Relaxed point defects in RuGa (Pm-3m)

Each is one defect in a periodic cell, named by the atoms that it adds and removes. Nearby atoms may have rearranged, and its site needn't be the most stable one. Unless it was free, the lattice is the bulk crystal's, which may come from another functional.

One Ru vacancy (Ga32Ru31), relaxed in r2SCAN:
63
Lattice="5.9969 -5.9969 -5.9969 5.9969 5.9969 -5.9969 5.9969 5.9969 5.9969" pbc="T T T"
Ru 9.012 0 -9.012
Ga 7.502 -1.495 -7.502
Ga 7.502 1.495 -7.502
Ga 10.488 1.505 -7.492
Ru 5.997 -3 -5.997
Ru 5.997 0 -5.997
Ru 8.995 0 -5.997
Ru 5.997 3 -5.997
Ru 8.979 3.015 -5.997
Ru 11.994 2.998 -5.997
Ga 4.51 -4.51 -4.51
Ga 4.492 -1.495 -4.492
Ga 7.502 -1.495 -4.492
Ga 4.492 1.495 -4.492
Ga 7.502 1.495 -4.492
Ga 10.488 1.505 -4.502
Ga 4.51 4.51 -4.51
Ga 7.484 4.51 -4.51
Ga 10.499 4.492 -4.492
Ga 13.489 4.492 -4.492
Ru 2.998 -2.998 -2.998
Ru 5.997 -3.015 -3.015
Ru 2.982 0 -2.982
Ru 5.997 0 -2.998
Ru 9.012 0 -2.982
Ru 2.998 2.998 -2.998
Ru 5.997 3.015 -3.015
Ru 8.995 2.998 -2.998
Ru 11.994 2.982 -2.982
Ru 5.997 5.997 -3
Ru 8.979 5.997 -3.015
Ru 11.994 5.997 -2.998
Ga 1.487 -1.487 -1.487
Ga 4.502 -1.505 -1.505
Ga 7.492 -1.505 -1.505
Ga 1.487 1.487 -1.487
Ga 4.502 1.505 -1.505
Ga 7.492 1.505 -1.505
Ga 10.507 1.487 -1.487
Ga 4.492 4.492 -1.495
Ga 7.502 4.492 -1.495
Ga 10.488 4.502 -1.505
Ga 7.502 7.502 -1.495
Ga 10.488 7.492 -1.505
Ru 2.997 0 0
Ru 5.997 0 0
Ru 8.997 0 0
Ru 2.982 2.982 0
Ru 5.997 2.998 0
Ru 9.012 2.982 0
Ru 5.997 5.997 0
Ru 8.995 5.997 0
Ru 9.012 9.012 0
Ga 1.487 1.487 1.487
Ga 4.502 1.505 1.505
Ga 7.492 1.505 1.505
Ga 4.492 4.492 1.495
Ga 7.502 4.492 1.495
Ga 7.502 7.502 1.495
Ru 2.998 2.998 2.998
Ru 5.997 3.015 3.015
Ru 5.997 5.997 3
Ga 4.51 4.51 4.51

One Ga vacancy (Ga31Ru32, net moment 3.8 μB), relaxed in r2SCAN:
63
Lattice="5.9969 -5.9969 -5.9969 5.9969 5.9969 -5.9969 5.9969 5.9969 5.9969" pbc="T T T"
Ru 9.008 0.01 -8.99
Ga 7.506 1.494 -7.477
Ga 10.476 1.493 -7.471
Ru 5.999 -2.979 -5.995
Ru 6.014 -0.014 -5.979
Ru 8.992 -0.034 -5.961
Ru 9.001 3.011 -5.988
Ru 12.03 2.996 -6.031
Ga 4.515 -4.495 -4.495
Ga 7.538 -1.569 -4.456
Ga 4.517 1.494 -4.488
Ga 7.491 1.512 -4.503
Ga 10.514 1.51 -4.503
Ga 4.503 4.503 -4.49
Ga 7.499 4.516 -4.495
Ga 10.52 4.48 -4.504
Ga 13.487 4.517 -4.488
Ru 3.011 -3 -3
Ru 5.98 -2.983 -2.983
Ru 3.004 0.01 -2.986
Ru 6.033 -0.034 -3.001
Ru 8.999 0.02 -2.995
Ru 2.997 2.997 -2.986
Ru 6.006 3.011 -2.993
Ru 8.994 3.011 -3
Ru 12.003 3.004 -2.986
Ru 5.999 5.999 -2.979
Ru 9.011 5.981 -2.983
Ru 11.96 6.033 -3.001
Ga 7.538 7.538 -1.569
Ga 1.507 -1.494 -1.494
Ga 4.498 -1.488 -1.488
Ga 7.524 -1.491 -1.491
Ga 1.502 1.502 -1.482
Ga 4.523 1.493 -1.518
Ga 7.491 1.51 -1.48
Ga 10.5 1.507 -1.494
Ga 4.509 4.509 -1.498
Ga 7.49 4.48 -1.474
Ga 10.506 4.499 -1.488
Ga 13.487 4.523 -1.518
Ga 10.503 7.524 -1.491
Ru 0.048 0.048 0.048
Ru 3.018 0.002 0.002
Ru 5.983 0.018 0.018
Ru 9.019 -0.011 -0.011
Ru 3.014 3.014 -0.016
Ru 5.963 2.996 0.036
Ru 9.008 3.004 0.009
Ru 6.014 6.015 -0.014
Ru 8.992 6.033 -0.034
Ru 8.999 8.999 0.019
Ru 11.983 9.019 -0.011
Ga 4.427 1.542 1.541
Ga 7.509 1.494 1.494
Ga 4.506 4.506 1.527
Ga 7.506 4.517 1.494
Ga 10.476 4.523 1.493
Ga 7.491 7.491 1.512
Ru 1.56 1.56 1.56
Ru 6.016 3.002 3.002
Ru 5.986 5.986 3.022
Ga 4.474 4.475 4.474
